Relaxed structures from a DFT study of an ordered alloy with Sc on 1 of 8 In sites in InP (F-43m); neutral In7ScP8 cell of symmetry F-43m, in tension along [111]

They can include metastable forms, forms that only their symmetry keeps from distorting, and reference structures, such as a clean host or a free molecule. Many lattices were held, and may come from another functional.

The crystal with its guest (In7ScP8), relaxed in r2SCAN with the lattice free:
{"group": "F-43m", "cell": {"a": 11.823}, "sites": [["In", "4b", 0, 0, 0.5], ["In", "24g", 0.0006, 0.25, 0.25], ["P", "16e", 0.1247, 0.1247, 0.1247], ["P", "16e", 0.1251, 0.1251, 0.6251], ["Sc", "4a", 0, 0, 0]]}

The crystal with its guest (In7ScP8), relaxed in r2SCAN with its tensile strain held at 1% and its other strains free:
{"group": "R3m", "cell": {"a": 8.339, "c": 20.683}, "sites": [["In", "3a", 0, 0, 0.5002], ["In", "9b", 0.0008, 0.5004, 0], ["In", "9b", 0.167, 0.3341, 0.8339], ["P", "3a", 0, 0, 0.1247], ["P", "3a", 0, 0, 0.6246], ["P", "9b", 0.0015, 0.5007, 0.6247], ["P", "9b", 0.1668, 0.3335, 0.4579], ["Sc", "3a", 0, 0, 0.0008]]}

The crystal with its guest (In7ScP8), relaxed in r2SCAN with its tensile strain held at 2.5% and its other strains free:
{"group": "R3m", "cell": {"a": 8.308, "c": 20.99}, "sites": [["In", "3a", 0, 0, 0.5006], ["In", "9b", 0.0008, 0.5004, 0.0004], ["In", "9b", 0.167, 0.334, 0.8343], ["P", "3a", 0, 0, 0.1247], ["P", "3a", 0, 0, 0.6241], ["P", "9b", 0.0023, 0.5011, 0.6241], ["P", "9b", 0.1668, 0.3336, 0.4574], ["Sc", "3a", 0, 0, 0.0018]]}

The crystal with its guest (In7ScP8), relaxed in r2SCAN with its tensile strain held at 5% and its other strains free:
{"group": "R3m", "cell": {"a": 8.261, "c": 21.502}, "sites": [["In", "3a", 0, 0, 0.4991], ["In", "9b", 0.0006, 0.5003, 0.4983], ["In", "9b", 0.167, 0.3341, 0.3325], ["P", "3a", 0, 0, 0.3768], ["P", "3a", 0, 0, 0.8752], ["P", "9b", 0.0005, 0.5003, 0.8766], ["P", "9b", 0.1685, 0.3371, 0.71], ["Sc", "3a", 0, 0, 0.9967]]}

The crystal with its guest (In7ScP8), relaxed in r2SCAN with its tensile strain held at 7.5% and its other strains free:
{"group": "R3m", "cell": {"a": 8.22, "c": 22.014}, "sites": [["In", "3a", 0, 0, 0.5008], ["In", "9b", 0.0005, 0.5002, 0.0011], ["In", "9b", 0.167, 0.334, 0.8356], ["P", "3a", 0, 0, 0.1247], ["P", "3a", 0, 0, 0.6225], ["P", "9b", 0.005, 0.5025, 0.6228], ["P", "9b", 0.1671, 0.3342, 0.4564], ["Sc", "3a", 0, 0, 0.0043]]}

The crystal with its guest (In7ScP8), relaxed in r2SCAN with its tensile strain held at 10% and its other strains free:
{"group": "R3m", "cell": {"a": 8.184, "c": 22.526}, "sites": [["In", "3a", 0, 0, 0.499], ["In", "9b", 0.0007, 0.5004, 0.4975], ["In", "9b", 0.1669, 0.3338, 0.3322], ["P", "3a", 0, 0, 0.3776], ["P", "3a", 0, 0, 0.875], ["P", "9b", 0.001, 0.5005, 0.8772], ["P", "9b", 0.1698, 0.3397, 0.711], ["Sc", "3a", 0, 0, 0.9947]]}

The crystal with its guest (In7ScP8), relaxed in r2SCAN with its tensile strain held at 12.5% and its other strains free:
{"group": "R3m", "cell": {"a": 8.157, "c": 23.038}, "sites": [["In", "3a", 0, 0, 0.5005], ["In", "9b", 0.0004, 0.5002, 0.0008], ["In", "9b", 0.1669, 0.3338, 0.8361], ["P", "3a", 0, 0, 0.1255], ["P", "3a", 0, 0, 0.6219], ["P", "9b", 0.008, 0.504, 0.6223], ["P", "9b", 0.1674, 0.3347, 0.4561], ["Sc", "3a", 0, 0, 0.0064]]}

The crystal with its guest (In7ScP8), relaxed in r2SCAN with its tensile strain held at 15% and its other strains free:
{"group": "R3m", "cell": {"a": 8.141, "c": 23.55}, "sites": [["In", "3a", 0, 0, 0.4994], ["In", "9b", 0.0002, 0.5001, 0.5028], ["In", "9b", 0.0002, 0.5001, 0.9999], ["P", "3a", 0, 0, 0.1263], ["P", "3a", 0, 0, 0.6217], ["P", "9b", 0.0099, 0.505, 0.6226], ["P", "9b", 0.1677, 0.3353, 0.4565], ["Sc", "3a", 0, 0, 0.0074]]}

The crystal with its guest (In7ScP8), relaxed in r2SCAN with its tensile strain held at 20% and its other strains free:
{"group": "R3m", "cell": {"a": 8.153, "c": 24.574}, "sites": [["In", "3a", 0, 0, 0.4998], ["In", "9b", 0.1681, 0.3362, 0.3408], ["In", "9b", 0.1682, 0.3364, 0.8315], ["P", "3a", 0, 0, 0.3786], ["P", "3a", 0, 0, 0.8714], ["P", "9b", 0.0004, 0.5002, 0.8724], ["P", "9b", 0.1756, 0.3512, 0.7093], ["Sc", "3a", 0, 0, 0.9882]]}

The crystal with its guest (In7ScP8), relaxed in r2SCAN with its tensile strain held at 18.75% and its other strains free:
{"group": "R3m", "cell": {"a": 8.139, "c": 24.318}, "sites": [["In", "3a", 0, 0, 0.4975], ["In", "9b", 0.0007, 0.5003, 0.9967], ["In", "9b", 0.0016, 0.5008, 0.5023], ["P", "3a", 0, 0, 0.1281], ["P", "3a", 0, 0, 0.6222], ["P", "9b", 0.0137, 0.5069, 0.6237], ["P", "9b", 0.168, 0.336, 0.4582], ["Sc", "3a", 0, 0, 0.0095]]}

The crystal with its guest (In7ScP8), relaxed in r2SCAN with its tensile strain held at 17.5% and its other strains free:
{"group": "R3m", "cell": {"a": 8.137, "c": 24.062}, "sites": [["In", "3a", 0, 0, 0.5014], ["In", "9b", 0.167, 0.3341, 0.3355], ["In", "9b", 0.1672, 0.3344, 0.8308], ["P", "3a", 0, 0, 0.378], ["P", "3a", 0, 0, 0.8727], ["P", "9b", 0.0022, 0.5011, 0.8757], ["P", "9b", 0.1729, 0.3459, 0.7102], ["Sc", "3a", 0, 0, 0.9912]]}

The crystal with its guest (In7ScP8), relaxed in r2SCAN with its tensile strain held at 16.76% and its other strains free:
{"group": "R3m", "cell": {"a": 8.137, "c": 23.91}, "sites": [["In", "3a", 0, 0, 0.4991], ["In", "9b", 0.0007, 0.5003, 0.9985], ["In", "9b", 0.0009, 0.5005, 0.5025], ["P", "3a", 0, 0, 0.1271], ["P", "3a", 0, 0, 0.6219], ["P", "9b", 0.0118, 0.5059, 0.623], ["P", "9b", 0.1677, 0.3353, 0.4572], ["Sc", "3a", 0, 0, 0.0085]]}

The crystal with its guest (In7ScP8), relaxed in PBEsol with the lattice free:
{"group": "F-43m", "cell": {"a": 11.764}, "sites": [["In", "4b", 0, 0, 0.5], ["In", "24g", 0.0006, 0.25, 0.25], ["P", "16e", 0.1245, 0.1245, 0.1245], ["P", "16e", 0.1251, 0.1251, 0.6251], ["Sc", "4a", 0, 0, 0]]}

The crystal with its guest (In7ScP8), relaxed in PBEsol with its tensile strain held at 1% and its other strains free:
{"group": "R3m", "cell": {"a": 8.296, "c": 20.579}, "sites": [["In", "3a", 0, 0, 0.4997], ["In", "9b", 0.0007, 0.5004, 0.4995], ["In", "9b", 0.1671, 0.3342, 0.3333], ["P", "3a", 0, 0, 0.3754], ["P", "3a", 0, 0, 0.8754], ["P", "9b", 0.0002, 0.5001, 0.8754], ["P", "9b", 0.1677, 0.3354, 0.7086], ["Sc", "3a", 0, 0, 0.9991]]}

The crystal with its guest (In7ScP8), relaxed in PBEsol with its tensile strain held at 2.5% and its other strains free:
{"group": "R3m", "cell": {"a": 8.263, "c": 20.885}, "sites": [["In", "3a", 0, 0, 0.5006], ["In", "9b", 0.0009, 0.5004, 0.0004], ["In", "9b", 0.167, 0.3339, 0.8344], ["P", "3a", 0, 0, 0.1247], ["P", "3a", 0, 0, 0.624], ["P", "9b", 0.0031, 0.5015, 0.6241], ["P", "9b", 0.1668, 0.3336, 0.4574], ["Sc", "3a", 0, 0, 0.0021]]}

The crystal with its guest (In7ScP8), relaxed in PBEsol with its tensile strain held at 5% and its other strains free:
{"group": "R3m", "cell": {"a": 8.212, "c": 21.394}, "sites": [["In", "3a", 0, 0, 0.5009], ["In", "9b", 0.0008, 0.5004, 0.0008], ["In", "9b", 0.1668, 0.3336, 0.8351], ["P", "3a", 0, 0, 0.1249], ["P", "3a", 0, 0, 0.623], ["P", "9b", 0.0048, 0.5024, 0.6232], ["P", "9b", 0.1669, 0.3339, 0.4566], ["Sc", "3a", 0, 0, 0.0039]]}

The crystal with its guest (In7ScP8), relaxed in PBEsol with its tensile strain held at 7.5% and its other strains free:
{"group": "R3m", "cell": {"a": 8.167, "c": 21.904}, "sites": [["In", "3a", 0, 0, 0.5009], ["In", "9b", 0.0006, 0.5003, 0.0011], ["In", "9b", 0.1669, 0.3337, 0.8358], ["P", "3a", 0, 0, 0.1249], ["P", "3a", 0, 0, 0.6222], ["P", "9b", 0.0065, 0.5033, 0.6226], ["P", "9b", 0.1671, 0.3343, 0.4561], ["Sc", "3a", 0, 0, 0.0052]]}

The crystal with its guest (In7ScP8), relaxed in PBEsol with its tensile strain held at 10% and its other strains free:
{"group": "R3m", "cell": {"a": 8.129, "c": 22.413}, "sites": [["In", "3a", 0, 0, 0.5011], ["In", "9b", 0.0005, 0.5002, 0.0013], ["In", "9b", 0.1669, 0.3338, 0.8361], ["P", "3a", 0, 0, 0.1251], ["P", "3a", 0, 0, 0.6219], ["P", "9b", 0.008, 0.504, 0.6221], ["P", "9b", 0.1673, 0.3345, 0.4558], ["Sc", "3a", 0, 0, 0.0062]]}

The crystal with its guest (In7ScP8), relaxed in PBEsol with its tensile strain held at 12.5% and its other strains free:
{"group": "R3m", "cell": {"a": 8.097, "c": 22.923}, "sites": [["In", "3a", 0, 0, 0.5004], ["In", "9b", 0.0005, 0.5003, 0.0009], ["In", "9b", 0.1667, 0.3334, 0.8366], ["P", "3a", 0, 0, 0.1257], ["P", "3a", 0, 0, 0.6211], ["P", "9b", 0.0102, 0.5051, 0.622], ["P", "9b", 0.1675, 0.3351, 0.4556], ["Sc", "3a", 0, 0, 0.0075]]}

The crystal with its guest (In7ScP8), relaxed in PBEsol with its tensile strain held at 15% and its other strains free:
{"group": "R3m", "cell": {"a": 8.073, "c": 23.432}, "sites": [["In", "3a", 0, 0, 0.4999], ["In", "9b", 0.0002, 0.5001, 0.0003], ["In", "9b", 0.0003, 0.5001, 0.5034], ["P", "3a", 0, 0, 0.1262], ["P", "3a", 0, 0, 0.6209], ["P", "9b", 0.0121, 0.5061, 0.6221], ["P", "9b", 0.1678, 0.3355, 0.4558], ["Sc", "3a", 0, 0, 0.0083]]}

The crystal with its guest (In7ScP8), relaxed in PBEsol with its tensile strain held at 20% and its other strains free:
{"group": "R3m", "cell": {"a": 8.076, "c": 24.451}, "sites": [["In", "3a", 0, 0, 0.5014], ["In", "9b", 0.1676, 0.3351, 0.3387], ["In", "9b", 0.1678, 0.3357, 0.8304], ["P", "3a", 0, 0, 0.3793], ["P", "3a", 0, 0, 0.8713], ["P", "9b", 0.0025, 0.5012, 0.8742], ["P", "9b", 0.1764, 0.3529, 0.7101], ["Sc", "3a", 0, 0, 0.988]]}

The crystal with its guest (In7ScP8), relaxed in PBEsol with its tensile strain held at 18.75% and its other strains free:
{"group": "R3m", "cell": {"a": 8.067, "c": 24.196}, "sites": [["In", "3a", 0, 0, 0.502], ["In", "9b", 0.1669, 0.3339, 0.3358], ["In", "9b", 0.1676, 0.3351, 0.8302], ["P", "3a", 0, 0, 0.3789], ["P", "3a", 0, 0, 0.8718], ["P", "9b", 0.0032, 0.5016, 0.8762], ["P", "9b", 0.1749, 0.3499, 0.7104], ["Sc", "3a", 0, 0, 0.9894]]}

The crystal with its guest (In7ScP8), relaxed in PBEsol with its tensile strain held at 17.5% and its other strains free:
{"group": "R3m", "cell": {"a": 8.067, "c": 23.941}, "sites": [["In", "3a", 0, 0, 0.499], ["In", "9b", 0.0006, 0.5003, 0.9984], ["In", "9b", 0.0012, 0.5006, 0.5032], ["P", "3a", 0, 0, 0.1274], ["P", "3a", 0, 0, 0.6209], ["P", "9b", 0.0152, 0.5076, 0.6225], ["P", "9b", 0.168, 0.336, 0.4568], ["Sc", "3a", 0, 0, 0.0099]]}

The crystal with its guest (In7ScP8), relaxed in RPBE with the lattice free:
{"group": "F-43m", "cell": {"a": 12.032}, "sites": [["In", "4d", 0.25, 0.25, 0.75], ["In", "24f", 0, 0, 0.2508], ["P", "16e", 0.125, 0.125, 0.875], ["P", "16e", 0.1258, 0.1258, 0.3742], ["Sc", "4c", 0.25, 0.25, 0.25]]}

The crystal with its guest (In7ScP8), relaxed in RPBE with its tensile strain held at 1% and its other strains free:
{"group": "R3m", "cell": {"a": 8.488, "c": 21.049}, "sites": [["In", "3a", 0, 0, 0.4998], ["In", "9b", 0.001, 0.5005, 0.4995], ["In", "9b", 0.1672, 0.3344, 0.3334], ["P", "3a", 0, 0, 0.3753], ["P", "3a", 0, 0, 0.8758], ["P", "9b", 0.0001, 0.5001, 0.8753], ["P", "9b", 0.168, 0.3361, 0.7085], ["Sc", "3a", 0, 0, 0.9993]]}

The crystal with its guest (In7ScP8), relaxed in RPBE with its tensile strain held at 2.5% and its other strains free:
{"group": "R3m", "cell": {"a": 8.46, "c": 21.362}, "sites": [["In", "3a", 0, 0, 0.4996], ["In", "9b", 0.0009, 0.5004, 0.499], ["In", "9b", 0.1672, 0.3343, 0.3331], ["P", "3a", 0, 0, 0.3759], ["P", "3a", 0, 0, 0.8757], ["P", "9b", 0.0002, 0.5001, 0.8758], ["P", "9b", 0.1684, 0.3369, 0.709], ["Sc", "3a", 0, 0, 0.9983]]}

The crystal with its guest (In7ScP8), relaxed in RPBE with its tensile strain held at 5% and its other strains free:
{"group": "R3m", "cell": {"a": 8.417, "c": 21.883}, "sites": [["In", "3a", 0, 0, 0.5006], ["In", "9b", 0.0008, 0.5004, 0.0006], ["In", "9b", 0.167, 0.334, 0.8349], ["P", "3a", 0, 0, 0.1244], ["P", "3a", 0, 0, 0.6234], ["P", "9b", 0.005, 0.5025, 0.6237], ["P", "9b", 0.1669, 0.3338, 0.457], ["Sc", "3a", 0, 0, 0.0032]]}

The crystal with its guest (In7ScP8), relaxed in RPBE with its tensile strain held at 7.5% and its other strains free:
{"group": "R3m", "cell": {"a": 8.379, "c": 22.404}, "sites": [["In", "3a", 0, 0, 0.5004], ["In", "9b", 0.0006, 0.5003, 0.0007], ["In", "9b", 0.167, 0.3339, 0.8354], ["P", "3a", 0, 0, 0.1247], ["P", "3a", 0, 0, 0.6227], ["P", "9b", 0.0065, 0.5032, 0.6233], ["P", "9b", 0.1671, 0.3341, 0.4566], ["Sc", "3a", 0, 0, 0.0044]]}

The crystal with its guest (In7ScP8), relaxed in RPBE with its tensile strain held at 10% and its other strains free:
{"group": "R3m", "cell": {"a": 8.351, "c": 22.925}, "sites": [["In", "3a", 0, 0, 0.5004], ["In", "9b", 0.0005, 0.5003, 0.0006], ["In", "9b", 0.167, 0.334, 0.8355], ["P", "3a", 0, 0, 0.1249], ["P", "3a", 0, 0, 0.6226], ["P", "9b", 0.0079, 0.5039, 0.623], ["P", "9b", 0.1671, 0.3343, 0.4566], ["Sc", "3a", 0, 0, 0.0053]]}

The crystal with its guest (In7ScP8), relaxed in RPBE with its tensile strain held at 12.5% and its other strains free:
{"group": "R3m", "cell": {"a": 8.327, "c": 23.446}, "sites": [["In", "3a", 0, 0, 0.4998], ["In", "9b", 0.0005, 0.5002, 0], ["In", "9b", 0.1668, 0.3335, 0.8356], ["P", "3a", 0, 0, 0.1255], ["P", "3a", 0, 0, 0.6223], ["P", "9b", 0.0095, 0.5048, 0.6231], ["P", "9b", 0.1673, 0.3346, 0.4566], ["Sc", "3a", 0, 0, 0.0063]]}

The crystal with its guest (In7ScP8), relaxed in RPBE with its tensile strain held at 17.5% and its other strains free:
{"group": "R3m", "cell": {"a": 8.323, "c": 24.488}, "sites": [["In", "3a", 0, 0, 0.5023], ["In", "9b", 0.1674, 0.3347, 0.3374], ["In", "9b", 0.1676, 0.3351, 0.8321], ["P", "3a", 0, 0, 0.3769], ["P", "3a", 0, 0, 0.8724], ["P", "9b", 0.0016, 0.5008, 0.8744], ["P", "9b", 0.1739, 0.3478, 0.7086], ["Sc", "3a", 0, 0, 0.9907]]}

The crystal with its guest (In7ScP8), relaxed in RPBE with its tensile strain held at 16.25% and its other strains free:
{"group": "R3m", "cell": {"a": 8.319, "c": 24.227}, "sites": [["In", "3a", 0, 0, 0.4982], ["In", "9b", 0.0009, 0.5004, 0.9975], ["In", "9b", 0.0012, 0.5006, 0.5016], ["P", "3a", 0, 0, 0.1271], ["P", "3a", 0, 0, 0.6228], ["P", "9b", 0.0129, 0.5065, 0.6241], ["P", "9b", 0.1675, 0.335, 0.458], ["Sc", "3a", 0, 0, 0.0083]]}

The crystal with its guest (In7ScP8), relaxed in RPBE with its tensile strain held at 15% and its other strains free:
{"group": "R3m", "cell": {"a": 8.321, "c": 23.967}, "sites": [["In", "3a", 0, 0, 0.499], ["In", "9b", 0.0008, 0.5004, 0.5019], ["In", "9b", 0.0009, 0.5004, 0.9983], ["P", "3a", 0, 0, 0.1264], ["P", "3a", 0, 0, 0.6225], ["P", "9b", 0.0119, 0.5059, 0.6237], ["P", "9b", 0.1674, 0.3348, 0.4575], ["Sc", "3a", 0, 0, 0.0077]]}
